Relaxed crystal structures

MnGe (P213), relaxed in PBE:
{"group": "P2_13", "cell": {"a": 4.757}, "sites": [["Mn", "4a", 0.1366, 0.1366, 0.1366], ["Ge", "4a", 0.843, 0.843, 0.843]]}

LiMnPdGe (F-43m), relaxed in PBE:
{"group": "F-43m", "cell": {"a": 6.123}, "sites": [["Pd", "4c", 0.25, 0.25, 0.25], ["Li", "4d", 0.75, 0.75, 0.75], ["Mn", "4a", 0, 0, 0], ["Ge", "4b", 0.5, 0.5, 0.5]]}
